Relaxed structures from a DFT study of atomic F adsorbed on bare Ru(0001)

They can include metastable forms and reference structures, such as a clean host or a free molecule. Learned potentials proposed many of the starting structures, and made any amorphous part.

A slab (FRu64), relaxed in rev-vdW-DF2 with the first 32 atoms held:
65
Lattice="10.8452 0 0 -5.4226 9.3922 0 0 0 23.1219" pbc="T T F"
Ru 0 1.565 5.027
Ru 2.711 1.565 5.027
Ru 5.423 1.565 5.027
Ru 8.134 1.565 5.027
Ru -1.356 3.914 5.027
Ru 1.356 3.914 5.027
Ru 4.066 3.914 5.027
Ru 6.779 3.914 5.027
Ru -2.711 6.262 5.027
Ru 0 6.262 5.027
Ru 2.711 6.262 5.027
Ru 5.423 6.262 5.027
Ru -4.066 8.609 5.027
Ru -1.356 8.609 5.027
Ru 1.356 8.609 5.027
Ru 4.066 8.609 5.027
Ru 1.356 0.783 7.164
Ru 4.066 0.783 7.164
Ru 6.779 0.783 7.164
Ru 9.49 0.783 7.164
Ru 0 3.131 7.164
Ru 2.711 3.131 7.164
Ru 5.423 3.131 7.164
Ru 8.134 3.131 7.164
Ru -1.356 5.479 7.164
Ru 1.356 5.479 7.164
Ru 4.066 5.479 7.164
Ru 6.779 5.479 7.164
Ru -2.711 7.827 7.164
Ru 0 7.827 7.164
Ru 2.711 7.827 7.164
Ru 5.423 7.827 7.164
Ru 0.012 1.559 9.285
Ru 2.716 1.562 9.294
Ru 5.432 1.561 9.294
Ru 8.135 1.559 9.286
Ru -1.35 3.915 9.286
Ru 1.364 3.912 9.312
Ru 4.075 3.906 9.297
Ru 6.783 3.911 9.309
Ru -2.703 6.255 9.294
Ru 0.008 6.255 9.294
Ru 2.716 6.259 9.296
Ru 5.433 6.259 9.297
Ru -4.062 8.607 9.294
Ru -1.349 8.605 9.293
Ru 1.365 8.606 9.294
Ru 4.073 8.604 9.312
Ru 1.386 0.766 11.353
Ru 4.069 0.779 11.358
Ru 6.752 0.762 11.355
Ru 9.494 0.793 11.357
Ru -0.006 3.122 11.358
Ru 2.726 3.129 11.357
Ru 5.416 3.128 11.358
Ru 8.148 3.122 11.362
Ru -1.35 5.511 11.354
Ru 1.366 5.486 11.359
Ru 4.072 5.476 11.359
Ru 6.777 5.487 11.358
Ru -2.707 7.827 11.359
Ru -0.001 7.827 11.358
Ru 2.71 7.814 11.359
Ru 5.431 7.814 11.357
F 9.471 2.358 13.009

A slab (FRu64), relaxed in vdW-DF2 with the first 32 atoms held:
65
Lattice="11.1785 0 0 -5.5893 9.6809 0 0 0 23.8326" pbc="T T F"
Ru 0 1.613 5.181
Ru 2.795 1.613 5.181
Ru 5.589 1.613 5.181
Ru 8.384 1.613 5.181
Ru -1.398 4.034 5.181
Ru 1.398 4.034 5.181
Ru 4.191 4.034 5.181
Ru 6.987 4.034 5.181
Ru -2.795 6.455 5.181
Ru 0 6.455 5.181
Ru 2.795 6.455 5.181
Ru 5.589 6.455 5.181
Ru -4.191 8.874 5.181
Ru -1.398 8.874 5.181
Ru 1.398 8.874 5.181
Ru 4.191 8.874 5.181
Ru 1.398 0.807 7.384
Ru 4.191 0.807 7.384
Ru 6.987 0.807 7.384
Ru 9.782 0.807 7.384
Ru 0 3.227 7.384
Ru 2.795 3.227 7.384
Ru 5.589 3.227 7.384
Ru 8.384 3.227 7.384
Ru -1.398 5.647 7.384
Ru 1.398 5.647 7.384
Ru 4.191 5.647 7.384
Ru 6.987 5.647 7.384
Ru -2.795 8.068 7.384
Ru 0 8.068 7.384
Ru 2.795 8.068 7.384
Ru 5.589 8.068 7.384
Ru 0.012 1.607 9.571
Ru 2.799 1.611 9.58
Ru 5.598 1.61 9.58
Ru 8.383 1.607 9.572
Ru -1.392 4.037 9.572
Ru 1.404 4.032 9.6
Ru 4.199 4.026 9.583
Ru 6.99 4.032 9.597
Ru -2.787 6.448 9.58
Ru 0.007 6.448 9.58
Ru 2.798 6.452 9.582
Ru 5.599 6.452 9.583
Ru -4.188 8.872 9.58
Ru -1.391 8.87 9.578
Ru 1.406 8.872 9.58
Ru 4.197 8.869 9.601
Ru 1.432 0.787 11.699
Ru 4.193 0.804 11.704
Ru 6.955 0.784 11.702
Ru 9.785 0.81 11.704
Ru 0 3.222 11.705
Ru 2.81 3.226 11.704
Ru 5.581 3.224 11.704
Ru 8.391 3.222 11.709
Ru 4.196 5.645 11.705
Ru -1.393 5.685 11.7
Ru 1.408 5.656 11.705
Ru 6.985 5.656 11.704
Ru -2.791 8.067 11.705
Ru -0.001 8.068 11.704
Ru 2.792 8.054 11.705
Ru 5.598 8.054 11.704
F 9.761 2.431 13.397

A slab (FRu64), relaxed in RPBE with the first 32 atoms held:
65
Lattice="10.939 0 0 -5.4695 9.4735 0 0 0 23.322" pbc="T T F"
Ru 0 1.579 5.07
Ru 2.735 1.579 5.07
Ru 5.47 1.579 5.07
Ru 8.204 1.579 5.07
Ru -1.368 3.947 5.07
Ru 1.368 3.947 5.07
Ru 4.102 3.947 5.07
Ru 6.837 3.947 5.07
Ru -2.735 6.316 5.07
Ru 0 6.316 5.07
Ru 2.735 6.316 5.07
Ru 5.469 6.316 5.07
Ru -4.102 8.684 5.07
Ru -1.368 8.684 5.07
Ru 1.368 8.684 5.07
Ru 4.102 8.684 5.07
Ru 1.368 0.79 7.226
Ru 4.102 0.79 7.226
Ru 6.837 0.79 7.226
Ru 9.572 0.79 7.226
Ru 0 3.158 7.226
Ru 2.735 3.158 7.226
Ru 5.469 3.158 7.226
Ru 8.204 3.158 7.226
Ru -1.368 5.526 7.226
Ru 1.368 5.526 7.226
Ru 4.102 5.526 7.226
Ru 6.837 5.526 7.226
Ru -2.735 7.895 7.226
Ru 0 7.895 7.226
Ru 2.735 7.895 7.226
Ru 5.47 7.895 7.226
Ru 0.013 1.572 9.365
Ru 2.74 1.575 9.374
Ru 5.479 1.574 9.375
Ru 8.206 1.572 9.366
Ru -1.361 3.949 9.366
Ru 1.376 3.945 9.393
Ru 4.11 3.939 9.378
Ru 6.843 3.944 9.39
Ru -2.726 6.309 9.375
Ru 0.008 6.309 9.374
Ru 2.74 6.313 9.377
Ru 5.48 6.313 9.378
Ru -4.096 8.681 9.374
Ru -1.36 8.68 9.373
Ru 1.377 8.681 9.374
Ru 4.108 8.678 9.393
Ru 1.398 0.772 11.444
Ru 4.104 0.786 11.449
Ru 6.81 0.768 11.446
Ru 9.575 0.802 11.449
Ru -0.008 3.148 11.45
Ru 2.752 3.156 11.449
Ru 5.46 3.156 11.45
Ru 6.834 5.536 11.45
Ru -1.361 5.559 11.445
Ru -0.001 7.895 11.449
Ru 5.48 7.88 11.449
Ru 8.222 3.147 11.454
Ru 1.379 5.536 11.451
Ru 4.107 5.523 11.45
Ru -2.731 7.894 11.45
Ru 2.732 7.88 11.45
F 9.549 2.381 13.15
